Relaxed surfaces of La2Rh4P3 (P-62m)

Miller indices refer to the conventional cell with roughly a = 13.6 Å, c = 4.1 Å. A slab's termination, or an adsorbate's site, needn't be the most stable one. Unless it was free, the lattice is the bulk crystal's, which may come from another functional.

A (10-10) slab (8 La, 12 P and 16 Rh atoms), relaxed in r2SCAN with the first 12 atoms held:
36
Lattice="4.0426 0 0 0 13.39 0 0 0 26.5297" pbc="T T F"
P 2.021 8.299 11.227
Rh 0 9.647 11.226
Rh 2.021 5.465 11.841
Rh 0 0 13.265
La 2.021 2.431 13.265
P 0 4.619 13.265
La 0 7.433 13.265
Rh 2.021 9.743 13.265
P 0 10.988 13.265
Rh 2.021 5.465 14.689
P 2.021 8.299 15.303
Rh 0 9.647 15.304
La 0 3.019 7.941
P 2.021 0.783 7.969
Rh 2.021 11.894 8.3
P 0 10.742 8.938
Rh 0 0.327 8.997
Rh 2.021 9.431 9.332
La 0 6.778 9.587
P 2.021 4.333 9.844
Rh 2.021 1.949 10.074
Rh 0 3.684 10.983
La 2.021 12.191 11.125
P 0 1.244 11.184
P 0 1.244 15.345
La 2.021 12.191 15.405
Rh 0 3.684 15.547
Rh 2.021 1.949 16.455
P 2.021 4.333 16.686
La 0 6.778 16.943
Rh 2.021 9.431 17.198
Rh 0 0.327 17.533
P 0 10.742 17.592
Rh 2.021 11.894 18.229
P 2.021 0.783 18.561
La 0 3.019 18.589

A (21-31) slab (32 La, 48 P and 64 Rh atoms), relaxed in r2SCAN with the first 56 atoms held:
144
Lattice="13.987 0 0 -4.0724 15.1023 0 0 0 28.3742" pbc="T T F"
P 11.613 7.12 12.128
Rh 2.236 8.25 12.123
Rh 0.308 12.52 12.068
La -0.515 9.472 12.185
Rh 4.752 0.221 12.334
Rh 9.339 1.158 12.497
Rh 5.244 3.044 12.534
Rh 4.357 10.102 12.494
Rh 5.92 5.831 12.692
La 3.505 13.374 12.848
Rh 8.753 14.255 12.8
P 10.734 3.335 12.883
Rh 6.717 8.552 12.859
La 7.063 11.692 12.853
P 2.174 10.511 13.011
P 0.019 1.104 13.457
P 6.627 1.211 13.52
La 8.04 3.856 13.507
Rh -2.053 11.884 13.527
P 6.372 14.537 13.501
Rh 10.508 5.824 13.644
P 1.187 6.778 13.763
La 9.915 9.166 13.839
La -0.575 4.169 13.883
P 7.795 6.821 13.879
P -0.693 14.083 13.908
P 9.752 12.318 14.023
Rh 11.673 1.447 14.088
Rh -1.145 7.338 14.213
P 4.637 4.514 14.296
La 2.916 1.877 14.423
Rh -3.005 14.329 14.611
La 4.085 7.59 14.697
Rh 1.175 8.961 14.697
P 5.716 10.082 14.726
Rh 2.337 4.959 14.829
Rh 1.477 15 15.04
P -1.206 9.6 15.1
Rh 3.404 10.729 15.095
La 0.654 11.951 15.157
Rh 5.92 2.7 15.305
Rh 10.508 3.638 15.469
Rh 6.412 5.523 15.506
Rh 5.525 12.581 15.466
Rh 7.088 8.311 15.664
La 8.746 0.751 15.82
Rh 0.007 1.632 15.772
Rh 7.886 11.031 15.831
La 8.231 14.172 15.824
P 11.902 5.814 15.854
P 3.342 12.991 15.982
P 1.187 3.584 16.429
P 11.613 1.914 16.472
P 7.795 3.691 16.491
La 9.209 6.335 16.479
Rh -0.884 14.363 16.499
P 12.733 1.703 8.066
P -1.982 14.492 8.46
La 1.665 2.582 8.72
La 10.495 11.756 8.711
Rh 10.524 2.036 8.761
Rh 9.769 14.868 8.765
Rh 12.646 3.842 8.89
P 3.439 5.419 8.875
La -1.792 7.015 9.129
Rh 1.106 5.724 9.281
P 10.358 4.248 9.385
La 6.467 1.547 9.478
La 5.84 9.11 9.514
Rh -0.644 12.914 9.468
Rh 3.855 0.418 9.648
Rh -0.903 10.042 9.648
Rh 3.144 7.582 9.721
Rh 4.513 3.512 9.823
P 0.914 8.023 9.961
La 2.193 10.9 9.982
Rh 5.369 6.109 10.108
Rh 7.51 11.688 10.086
P 9.206 0.753 10.219
Rh 3.836 13.823 10.173
Rh 8.598 3.133 10.49
P 5.06 11.765 10.531
P 8.755 13.633 10.471
P 1.417 13.851 10.454
P -0.034 4.297 10.713
Rh 10.644 8.881 10.843
P 6.57 4.294 10.866
La 8.711 6.528 10.937
La 12.193 1.599 10.993
P -1.771 11.728 11.05
P 8.412 9.677 11.059
Rh 6.441 14.079 11.071
P 3.461 2.012 11.269
Rh 11.626 4.865 11.257
Rh 9.896 11.748 11.549
La -2.405 14.55 11.489
Rh -0.039 6.495 11.717
P 4.625 7.743 11.712
Rh 1.16 2.504 11.814
La 2.83 5.073 11.813
P 2.397 9.283 16.738
La -2.861 11.698 16.672
P 4.566 1.261 16.752
La 0.654 6.689 16.838
Rh 11.345 8.755 16.801
P 9.004 9.361 16.996
P -3.098 14.851 16.993
Rh 12.881 3.881 17.06
Rh 0.047 9.74 17.177
La 4.041 4.46 17.301
P 5.779 7.034 17.273
Rh 2.164 1.707 17.537
Rh 2.272 11.469 17.57
La 5.327 10.113 17.701
P 6.861 12.529 17.684
Rh 3.52 7.625 17.95
Rh 4.711 13.567 17.935
Rh 10.844 0.32 18.079
Rh 11.877 6.264 18.126
P 0.005 12.195 18.143
Rh 7.168 2.345 18.241
Rh 7.003 5.177 18.326
Rh 7.634 7.949 18.347
Rh 9.575 13.629 18.548
La 1.942 14.407 18.484
Rh 8.544 11.015 18.566
P 8.657 0.642 18.769
La 9.945 3.49 18.762
Rh 1.164 4.079 18.783
P -1.089 8.32 18.765
Rh 4.479 1.855 18.964
La 13.365 1.482 19.055
Rh -1.544 10.668 19.108
P -1.106 4.544 19.304
P 2.389 6.138 19.419
P 8.747 6.204 19.483
La -1.717 14.111 19.544
P 5.765 3.668 19.626
La 1.571 9.285 19.643
Rh 0.139 6.503 19.73
P 10.43 11.7 19.676
P 2.352 2.269 19.791
La 10.185 8.676 19.873
Rh 3.561 4.208 20.141

A (22-41) slab (32 La, 48 P and 64 Rh atoms), relaxed in r2SCAN with the first 69 atoms held:
144
Lattice="15.6417 0 0 -1.5519 15.5646 0 0 0 25.1215" pbc="T T F"
P 11.967 10.12 10.532
P 8.882 12.912 10.532
P 13.977 15.44 10.478
Rh 8.06 2.912 10.644
Rh 2.098 8.309 10.644
P 9.798 4.863 10.657
P 6.793 7.504 10.729
P 3.867 10.232 10.657
La 3.181 3.514 10.889
La 11.996 13.251 10.874
Rh 2.35 0.474 11.115
Rh 0.239 2.385 11.115
La 9.906 7.806 11.104
La 6.785 10.632 11.104
Rh 13.462 0.903 11.234
Rh -0.437 13.485 11.234
Rh 12.26 5.43 11.323
Rh 14.077 10.845 11.342
Rh 4.187 12.739 11.323
Rh 9.394 15.084 11.342
Rh 13.115 8.138 11.376
Rh 6.797 13.857 11.376
La 5.731 0.571 11.457
P 6.108 3.71 11.511
La 0 5.76 11.457
P 3.086 6.446 11.511
Rh 9.911 10.948 11.457
La 11.002 2.562 11.741
La 1.458 11.202 11.741
Rh 7.731 5.501 11.761
Rh 4.707 8.238 11.761
P 13.929 3.159 12.004
P 1.762 14.174 12.004
P 8.817 0.55 12.145
P -0.328 8.828 12.145
Rh 7.305 8.069 12.977
P 1.977 2.184 13.056
P 14.057 12.428 13.11
P 10.972 15.22 13.11
Rh 10.149 5.22 13.222
P 11.888 7.171 13.236
Rh 4.187 10.617 13.222
P 5.956 12.54 13.236
P 8.882 9.812 13.307
La 5.271 5.823 13.467
La 14.086 15.56 13.452
Rh 4.44 2.783 13.693
Rh 2.329 4.694 13.693
La 11.996 10.114 13.682
La 8.874 12.94 13.682
Rh 3.204 0.229 13.812
Rh -0.09 3.211 13.812
Rh 13.036 1.828 13.92
Rh 14.35 7.739 13.901
Rh 0.525 13.153 13.92
Rh 6.277 15.047 13.901
Rh 10.438 0.601 13.954
La 7.821 2.88 14.035
La 2.09 8.068 14.035
Rh -0.437 10.446 13.954
Rh 12 13.256 14.035
P 8.198 6.018 14.089
P 5.175 8.754 14.089
La 13.092 4.871 14.319
Rh 9.82 7.81 14.34
Rh 6.797 10.547 14.34
La 3.548 13.51 14.319
P 5.403 0.917 14.582
P 0.377 5.468 14.582
P 12.097 13.364 7.877
La 0.89 0.984 7.996
P 9.758 7.662 8.072
P 6.656 10.47 8.072
Rh 2.97 3.281 8.207
P 4.567 5.045 8.226
La 9.858 10.889 8.264
P 7.63 2.252 8.497
La 7.791 5.285 8.471
P 1.484 7.816 8.497
La 4.486 8.277 8.471
La 14.595 9.071 8.537
La 7.578 15.423 8.537
Rh 13.814 0 8.742
Rh -1.371 13.746 8.742
Rh 5.959 0.473 8.772
Rh -0.12 5.976 8.772
Rh 7.702 8.508 8.764
Rh 12.966 11.33 8.781
Rh 9.988 14.027 8.781
Rh 10.928 5.862 8.935
Rh 11.817 8.42 8.913
Rh 4.748 11.455 8.935
Rh 7.207 12.594 8.913
La 13.388 3.476 8.982
La 2.131 13.667 8.982
P 3.693 1.169 9.089
Rh 10.381 2.785 9.073
P 0.797 3.791 9.089
Rh 1.742 10.606 9.073
Rh 5.618 3.175 9.19
Rh 2.602 5.905 9.19
P 11.807 0.91 9.362
P -0.266 11.839 9.362
P 13.227 6.491 9.498
P 5.146 13.806 9.498
Rh 5.234 5.782 10.376
P 10.926 2.82 14.787
P 1.722 11.151 14.787
P 4.026 4.447 15.642
Rh 9.32 10.296 15.607
P 14.595 2.031 15.713
P 0.573 14.724 15.713
P 14.105 9.283 15.821
P 7.838 14.956 15.821
Rh 6.918 5.086 15.9
Rh 4.375 7.388 15.9
P 11.015 12.168 15.933
La 2.108 2.328 16.084
Rh 5.591 2.648 16.225
Rh 2.081 5.826 16.225
Rh 12.518 7.374 16.162
La 14.218 12.384 16.215
Rh 6.096 13.188 16.162
La 10.913 15.377 16.215
Rh 9.549 1.799 16.285
La 7.305 8.07 16.274
Rh 0.842 9.681 16.285
Rh 0.198 0.219 16.445
Rh 12.561 3.058 16.413
Rh 15.084 4.251 16.37
Rh 1.797 12.803 16.413
Rh 2.733 15.432 16.37
La 9.994 5.202 16.517
P 10.451 8.351 16.504
Rh 11.974 10.109 16.507
La 4.185 10.461 16.517
P 7.273 11.228 16.504
Rh 8.871 12.918 16.507
P 7.727 3.136 16.987
P 2.354 8 16.987
P 13.028 5.244 17.2
P 3.926 13.484 17.2
La 7.125 0.294 17.498
La -0.415 7.119 17.498

A (30-31) slab (32 La, 48 P and 64 Rh atoms), relaxed in r2SCAN with the first 56 atoms held:
144
Lattice="13.39 0 0 6.695 16.7796 0 0 0 27.2332" pbc="T T F"
Rh 7.925 0.477 11.852
Rh 13.285 8.789 11.934
P 5.915 11.567 11.953
Rh 8.195 11.556 11.964
P 5.091 5.792 12.143
La 14.606 5.838 12.095
P 15.7 8.608 12.122
P 2.402 2.922 12.22
La 5.957 2.922 12.22
P 8.771 2.922 12.22
Rh 13.39 2.922 12.22
La 6.695 8.515 12.22
La 13.39 14.108 12.22
La 1.216 0.006 12.344
P 5.091 0.052 12.296
P 9.005 14.015 12.317
P 12.61 11.056 12.487
Rh 14.89 11.068 12.475
Rh 6.59 13.835 12.506
Rh 7.925 5.367 12.588
Rh 18.262 16.058 13.106
La 17.106 13.214 13.155
P 15.774 15.898 13.273
Rh 9.753 7.379 13.408
Rh 3.743 7.253 13.54
P 12.189 7.282 13.51
Rh 17.356 10.084 13.504
Rh 3.647 4.383 13.617
La 10.959 4.383 13.617
Rh 3.743 1.513 13.694
P 12.189 1.484 13.723
Rh 10.661 15.462 13.729
Rh 9.753 1.386 13.826
P 9.079 9.648 13.96
Rh 11.567 9.487 14.128
La 10.411 12.331 14.078
Rh 7.925 3.399 14.646
Rh 13.285 11.71 14.728
P 5.915 14.489 14.746
Rh 8.195 14.478 14.758
P 5.091 8.713 14.937
La 14.606 8.76 14.889
P 15.7 11.53 14.916
La 6.695 0.251 15.014
P 2.402 5.844 15.014
La 5.957 5.844 15.014
P 8.771 5.844 15.014
Rh 13.39 5.844 15.014
La 6.695 11.437 15.014
P 2.31 0.157 15.111
La 1.216 2.928 15.138
P 5.091 2.974 15.09
P 12.61 13.978 15.281
Rh 14.89 13.99 15.269
Rh 19.98 16.757 15.299
Rh 7.925 8.289 15.381
P 12.102 1.314 8.131
Rh 9.803 1.28 8.26
La 10.481 6.358 8.413
P 9.12 3.498 8.49
Rh 11.478 3.453 8.672
La 5.486 0.024 8.759
La 1.26 2.806 9.277
Rh 13.394 5.775 9.268
Rh 6.659 16.599 9.343
P 5.208 2.76 9.449
La 6.693 5.374 9.427
P 2.407 5.785 9.392
P 5.857 8.36 9.386
Rh 7.611 2.217 9.643
Rh 8.158 8.341 9.593
La 13.203 11.204 9.636
La 7.83 13.716 9.563
P 11.93 13.977 9.563
Rh 14.246 14.34 9.557
P 8.981 16.645 9.568
P 15.028 16.686 9.608
P 12.735 7.984 9.731
P 8.78 10.937 9.699
Rh 6.515 10.54 9.89
Rh 15.026 7.914 10.02
La 16.995 10.181 9.952
Rh 4.29 7.002 10.36
Rh 10.504 12.445 10.498
P 15.697 12.755 10.549
Rh 18.172 13.049 10.482
Rh 9.682 4.428 10.59
Rh 3.693 4.252 10.659
P 12.214 4.3 10.659
Rh 3.65 1.391 10.808
La 10.897 1.354 10.887
Rh 10.478 15.32 10.873
P 18.861 15.262 10.921
P 9.053 6.676 11.038
Rh 16.421 15.204 10.971
Rh 11.526 6.518 11.315
La 10.46 9.354 11.275
Rh 11.509 2.138 15.927
Rh 17.853 13.044 16.011
La 16.93 15.895 16.041
P 9.092 2.085 16.132
Rh 9.806 10.319 16.228
La 11.017 7.372 16.335
Rh 17.173 10.244 16.296
Rh 3.685 4.436 16.442
Rh 3.604 7.381 16.352
P 12.259 10.291 16.361
Rh 9.82 4.252 16.643
P 12.216 4.394 16.622
P 9.056 12.732 16.74
Rh 4.305 1.735 16.85
Rh 11.51 12.462 16.801
Rh 1.636 0.773 17.223
Rh 8.196 6.343 17.225
La 10.476 15.349 17.18
Rh 13.558 15.141 17.441
P 12.661 0.663 17.536
P 8.588 8.773 17.598
Rh 7.639 11.063 17.707
La 14.748 12.208 17.685
La 6.58 14.372 17.733
Rh 8.271 0.733 17.787
La 6.722 3.473 17.832
P 15.739 9.058 17.799
P 5.266 11.66 17.834
P 5.959 0.503 17.865
P 2.392 2.862 17.939
Rh 13.375 2.874 17.933
P 4.626 5.923 18.007
La 14.609 5.947 18.036
Rh 13.409 9.086 18
La 5.771 8.651 18.258
Rh 11.504 5.366 18.6
Rh 17.561 16.271 18.595
Rh 17.197 13.387 18.675
P 15.562 15.037 18.689
P 9.194 5.101 18.852
La 10.576 2.382 19.002
La 10.71 10.378 18.987
Rh 16.978 10.584 18.976
Rh 3.449 4.418 19.145
Rh 3.371 7.5 19.12
Rh 9.828 7.47 19.096
P 12.1 7.578 19.137

A (20-21) slab (32 La, 48 P and 64 Rh atoms), relaxed in r2SCAN with the first 70 atoms held:
144
Lattice="13.39 0 0 6.695 14.1365 0 0 0 30.4626" pbc="T T F"
P 12.61 7.921 12.126
Rh 14.89 7.935 12.117
Rh 9.753 4.135 12.302
Rh 3.743 3.985 12.407
P 12.189 4.019 12.383
P 9.005 10.855 12.545
La 13.39 10.966 12.468
Rh 6.59 10.641 12.694
Rh 14.62 14.125 12.729
Rh 3.966 6.767 12.931
La 7.911 13.566 13.119
P 11.786 13.621 13.081
La 17.106 9.904 13.208
P 9.079 6.249 13.292
Rh 11.567 6.059 13.425
P 2.402 2.312 13.573
La 5.957 2.312 13.573
P 8.771 2.312 13.573
Rh 13.39 2.312 13.573
Rh 18.262 12.702 13.721
La 10.411 8.856 13.939
P 15.774 12.512 13.854
La 14.606 5.195 14.027
P 5.091 5.14 14.065
Rh 10.661 11.994 14.215
Rh 7.925 4.636 14.417
Rh 13.285 8.12 14.452
P 15.7 7.906 14.601
Rh 3.743 0.639 14.739
La 6.695 7.795 14.679
Rh 9.753 0.49 14.844
P 12.189 0.606 14.763
P 5.915 10.84 15.02
Rh 8.195 10.826 15.029
Rh 3.647 3.468 15.231
La 10.959 3.468 15.231
P 12.61 10.233 15.443
Rh 14.89 10.247 15.433
Rh 9.753 6.447 15.619
Rh 3.743 6.297 15.723
P 12.189 6.331 15.7
La 13.39 13.278 15.784
P 9.005 13.167 15.861
Rh 7.925 2.3 16.046
Rh 6.59 12.953 16.01
Rh 17.356 9.079 16.248
La 1.216 1.741 16.435
P 5.091 1.796 16.397
La 17.106 12.217 16.524
P 9.079 8.561 16.608
Rh 11.567 8.371 16.741
P 2.402 4.624 16.889
La 5.957 4.624 16.889
P 8.771 4.624 16.889
Rh 13.39 4.624 16.889
Rh 11.567 0.878 17.038
P 9.079 0.687 17.17
La 14.606 7.507 17.343
La 10.411 11.169 17.255
P 5.091 7.452 17.382
Rh 3.966 0.17 17.531
Rh 7.925 6.948 17.733
Rh 13.285 10.432 17.768
P 15.7 10.218 17.918
La 6.695 10.107 17.995
P 12.189 2.918 18.079
Rh 3.743 2.952 18.056
Rh 9.753 2.802 18.16
Rh 8.195 13.138 18.345
P 19.305 13.152 18.336
P 2.405 3.717 8.163
Rh 13.472 3.29 8.265
La 17.345 12.773 8.819
P 12.612 5.383 8.928
P 12.063 1.554 9.12
Rh 14.865 5.582 9.106
Rh 3.329 1.768 9.276
La 13.476 8.555 9.303
La 5.57 0.045 9.43
Rh 9.762 1.607 9.401
La 3.91 7.562 9.587
Rh 3.819 4.449 9.805
P 12.062 11.213 9.799
La 7.915 10.937 9.921
Rh 14.409 11.849 9.908
Rh 6.744 13.956 9.983
Rh 11.436 3.742 10.119
P 8.964 3.673 10.161
P 15.802 9.963 10.347
P 9.087 13.969 10.302
P 15.124 14.076 10.396
La 10.23 6.669 10.456
Rh 18.189 10.39 10.56
Rh 7.302 2.085 10.715
P 5.054 2.757 10.711
La 14.504 2.775 10.835
Rh 11.107 9.464 11.004
Rh 13.147 5.833 11.187
P 15.778 5.762 11.293
Rh 10.49 12.38 11.319
La 6.688 5.359 11.44
P 18.964 12.436 11.371
P 6.001 8.477 11.504
Rh 16.511 12.416 11.536
Rh 8.338 8.667 11.786
Rh 3.682 1.073 11.924
La 10.943 1.099 11.941
La 10.936 5.869 18.533
Rh 3.683 5.852 18.559
Rh 15.007 12.464 18.622
P 12.661 12.621 18.916
La 6.672 1.603 19.025
Rh 9.789 8.699 18.952
Rh 17.229 8.678 19.027
P 12.227 8.659 19.067
P 2.393 1.174 19.161
Rh 13.136 1.094 19.271
Rh 17.777 11.6 19.453
La 14.508 4.176 19.619
Rh 7.264 4.9 19.738
P 5.016 4.185 19.763
Rh 11.467 10.735 19.836
La 10.203 0.24 20.003
P 8.427 7.071 20.04
P 9.039 11.173 19.988
Rh 11.449 3.192 20.335
P 8.979 3.356 20.265
P 15.835 7.147 20.261
Rh 13.481 7.069 20.356
Rh 7.615 9.291 20.481
La 14.566 10.087 20.553
Rh 3.819 2.462 20.656
P 5.286 9.823 20.677
La 10.586 13.508 20.889
Rh 9.754 5.364 21.004
Rh 3.304 5.14 21.237
La 5.666 6.809 21.172
La 6.732 12.519 21.161
Rh 1.475 1.33 21.337
P 12.094 5.3 21.291
P 12.605 1.524 21.526
Rh 16.986 8.605 21.668
Rh 13.471 3.589 22.204
P 2.393 3.202 22.294

A (22-41) slab (32 La, 48 P and 64 Rh atoms), relaxed in r2SCAN with the first 62 atoms held:
144
Lattice="15.6417 0 0 -1.5519 15.5646 0 0 0 25.9532" pbc="T T F"
Rh 11.484 12.686 11.23
P 6.156 6.801 11.309
P 4.146 1.48 11.364
P 1.061 4.272 11.364
P 11.688 1.593 11.489
Rh 14.329 9.837 11.476
P 0.425 11.788 11.489
Rh 8.367 15.234 11.476
P 13.062 14.429 11.56
La 4.175 4.612 11.705
La 9.45 10.439 11.721
La 14.606 1.992 11.936
Rh 8.619 7.4 11.947
Rh 6.508 9.31 11.947
La 0.533 14.731 11.936
Rh 7.383 4.845 12.065
Rh 4.089 7.828 12.065
Rh 6.256 2.205 12.173
Rh 12.008 4.099 12.154
Rh 14.618 5.218 12.207
Rh 1.574 6.444 12.173
Rh 2.888 12.356 12.154
Rh 3.742 15.063 12.207
Rh 2.09 2.308 12.289
La 12 7.497 12.289
P 12.377 10.635 12.343
La 6.269 12.685 12.289
P 9.355 13.371 12.343
La 9.279 2.563 12.573
La 1.629 9.488 12.573
Rh 14 12.426 12.593
Rh 10.976 15.163 12.593
P 9.583 5.534 12.836
P 4.556 10.084 12.836
P 7.493 0.188 12.977
P -0.556 7.475 12.977
Rh 13.574 14.994 13.808
P 6.236 3.789 13.942
P 3.151 6.581 13.942
P 8.246 9.109 13.888
P 1.061 1.173 14.139
Rh 12.008 1.978 14.054
P 13.777 3.901 14.067
Rh 0.777 12.145 14.054
P 2.515 14.096 14.067
La 6.265 6.92 14.284
La 11.54 12.748 14.299
La 4.175 1.475 14.514
La 1.053 4.301 14.514
Rh 10.709 9.708 14.525
Rh 8.598 11.619 14.525
Rh 9.473 7.154 14.644
Rh 6.179 10.136 14.644
Rh 14.098 6.408 14.733
Rh 4.977 14.664 14.733
Rh 7.383 1.807 14.786
Rh 8.346 4.514 14.752
Rh 1.066 7.526 14.786
Rh 3.663 8.753 14.752
Rh 4.179 4.617 14.867
La 14.09 9.805 14.867
La 8.359 14.993 14.867
P 10.965 2.865 8.005
P 4.242 4.759 8.704
La 7.141 7.966 8.822
P 14.56 1.879 8.913
P 0.402 14.592 8.903
Rh 9.248 10.22 9.028
La 2.038 2.27 9.085
P 10.851 11.977 9.063
La 10.885 15.179 9.244
La -0.236 6.807 9.329
P 13.887 9.175 9.331
La 14.057 12.205 9.308
P 7.81 14.778 9.319
La 6.849 0.468 9.468
Rh 10.195 1.454 9.5
Rh 5.107 2.714 9.6
Rh 12.572 2.947 9.582
Rh 6.409 5.159 9.554
Rh 2.152 5.41 9.615
Rh 4.419 6.965 9.565
Rh 12.217 7.39 9.615
Rh 6.158 12.955 9.597
Rh 13.993 15.441 9.598
Rh 2.455 15.361 9.741
Rh 15.043 3.988 9.758
La 9.888 5.059 9.759
La 4.029 10.43 9.83
Rh 1.562 12.794 9.776
P 9.95 8.102 9.915
Rh 1.007 9.741 9.908
P 7.08 10.75 9.91
Rh 11.891 10.1 10.031
Rh 8.88 12.854 10.004
P 2.42 7.861 10.192
P 7.376 3.272 10.31
P 12.978 5.205 10.335
P 3.86 13.447 10.34
P -1.182 12.998 14.937
P 13.032 0.128 14.956
La 11.393 4.946 15.071
Rh 14.604 1.908 15.171
Rh 0.382 14.748 15.156
La 3.783 11.799 15.386
P 1.498 9.835 15.533
P 6.746 12.429 15.531
P 9.555 2.496 15.599
P 11.686 7.964 15.636
Rh 1.459 1.682 16.447
Rh 2.866 14.585 16.414
P 8.371 6.067 16.55
P 10.28 11.398 16.477
P 6.212 0.674 16.644
P 0.043 6.332 16.638
P 5.181 9.013 16.624
P 3.191 3.571 16.774
Rh 13.364 12.055 16.786
Rh 10.621 14.45 16.767
La 8.421 9.227 16.931
La 6.37 3.749 17.049
Rh 13.89 4.569 17.002
Rh 8.585 1.014 17.088
La 3.124 6.725 17.077
Rh 0.197 8.746 17.09
Rh 11.893 9.73 17.109
Rh 8.433 12.801 17.111
Rh 9.633 4.15 17.207
Rh 10.517 6.779 17.235
Rh 3.048 9.755 17.203
Rh 6.074 11.073 17.237
La 13.541 15.024 17.151
P 15.066 2.605 17.34
Rh 1.028 4.298 17.336
Rh 6.468 7.156 17.261
La 0.578 12.169 17.319
Rh 4.079 1.538 17.418
La 11.977 1.827 17.351
P 0.944 15.328 17.386
P 14.057 10.068 17.879
P 8.517 14.959 17.878
P 11.733 4.842 17.982
La 5.672 13.84 18.009
La 13.397 7.223 18.291

A (21-31) slab (32 La, 48 P and 64 Rh atoms), relaxed in r2SCAN with the first 52 atoms held:
144
Lattice="13.987 0 0 -4.0724 15.1023 0 0 0 27.8316" pbc="T T F"
Rh 0 0 11.713
Rh -0.86 10.041 11.923
P 10.444 4.641 11.984
Rh 1.067 5.771 11.978
La -1.683 6.992 12.04
Rh -0.489 12.844 12.189
Rh 3.188 7.622 12.349
Rh 4.075 0.564 12.389
Rh 4.098 13.781 12.352
Rh 4.752 3.352 12.548
P 9.565 0.855 12.738
Rh 5.549 6.072 12.714
La 5.895 9.213 12.708
La 2.337 10.895 12.704
Rh 7.585 11.775 12.655
P 1.005 8.032 12.866
P 8.765 13.727 13.312
La 6.872 1.376 13.363
Rh 10.766 9.404 13.383
P 5.203 12.058 13.356
P 1.386 13.834 13.375
Rh 9.339 3.345 13.5
P 0.019 4.299 13.618
La 12.244 1.69 13.738
P 6.627 4.341 13.735
La 8.746 6.687 13.694
P -1.861 11.603 13.763
P 8.583 9.839 13.878
Rh 6.432 14.07 13.944
Rh 11.673 4.859 14.068
P 3.468 2.035 14.152
La -2.325 14.5 14.278
Rh 9.814 11.85 14.466
La 2.916 5.111 14.552
Rh 0.007 6.482 14.552
P 4.548 7.603 14.581
Rh 1.168 2.479 14.685
Rh 2.236 8.25 14.95
Rh 0.308 12.52 14.895
P 11.613 7.12 14.955
La -0.515 9.472 15.012
Rh 4.752 0.221 15.16
Rh 9.339 1.158 15.324
Rh 4.357 10.102 15.321
Rh 5.244 3.044 15.361
Rh 5.92 5.831 15.519
Rh 8.753 14.255 15.627
P 10.734 3.335 15.71
Rh 6.717 8.552 15.686
La 7.063 11.692 15.679
La 3.505 13.374 15.675
P 2.174 10.511 15.837
P 9.611 6.555 8.287
La 9.336 9.561 8.336
P -2.962 12.178 8.257
La 0.62 0.154 8.576
P 2.377 2.995 8.683
La 11.33 4.344 8.669
Rh 11.801 1.533 8.763
Rh 8.767 12.241 8.79
P 9.547 1.914 9.019
Rh 7.445 6.966 8.957
La 4.761 6.606 9.144
Rh 0.153 3.256 9.187
Rh 11.338 7.822 9.276
Rh -1.765 10.513 9.35
Rh -1.295 13.146 9.532
Rh 2.08 5.193 9.558
Rh 3.341 1.05 9.665
La 1.385 14.24 9.795
Rh 4.214 3.643 9.932
P -0.145 5.525 9.918
La 0.986 8.423 9.855
Rh 6.243 9.187 9.921
Rh 2.649 11.271 9.998
P 4.011 13.333 10.142
P 7.492 11.103 10.382
P 0.261 11.406 10.351
Rh 8.502 0.592 10.499
P 3.907 9.308 10.479
La 7.647 3.977 10.617
La 6.977 14.24 10.58
P 12.926 1.829 10.652
Rh 9.435 6.288 10.725
P 5.358 1.897 10.801
P 11.02 9.31 10.94
Rh 5.224 11.551 10.953
Rh 10.546 2.398 11.119
P 7.227 7.126 11.166
P -1.78 14.671 11.17
La 10.401 12.09 11.313
P 3.517 5.324 11.514
Rh 8.653 9.186 11.451
Rh 12.806 4.011 11.569
La 1.741 2.637 11.686
P 0.03 1.122 16.329
P 6.633 1.267 16.351
La 8.083 3.988 16.388
P 6.396 14.531 16.388
La 9.874 9.239 16.537
P 1.243 6.787 16.605
Rh -1.998 11.8 16.593
P -0.662 13.924 16.588
La -0.528 4.199 16.653
Rh 10.184 6.372 16.735
Rh 11.696 1.403 16.921
P 7.831 6.948 16.906
P 9.735 12.369 16.872
P 4.632 4.586 17.111
Rh -1.076 7.357 17.064
Rh 1.289 9.005 17.413
Rh -3.057 14.323 17.396
La 3.094 1.874 17.516
P 5.667 10.115 17.591
La 4.194 7.628 17.651
Rh 2.399 5.089 17.769
P -1.364 9.766 17.781
Rh 5.551 12.643 17.927
Rh 5.985 2.828 17.988
Rh 10.755 3.826 17.95
Rh 3.41 10.848 17.995
Rh 1.995 14.841 17.953
Rh 6.478 5.559 18.24
Rh 7.354 8.609 18.449
Rh 8.409 11.19 18.44
La 0.716 12.03 18.483
La 8.724 1.032 18.613
Rh 0.051 1.604 18.629
P 3.455 13.229 18.614
P 11.82 5.904 18.656
Rh -0.725 14.462 18.78
La 8.138 14.119 18.924
Rh 11.331 8.274 19.023
P 11.74 2.082 19.149
P 1.112 3.744 19.134
P 7.503 3.754 19.454
P 2.178 9.456 19.509
Rh -1.075 4.033 19.592
P 9.259 9.238 19.571
La -2.923 11.649 19.567
P -2.887 14.84 19.635
La 9.057 6.185 19.735
La 0.585 6.79 19.661
Rh -0.167 9.628 19.673
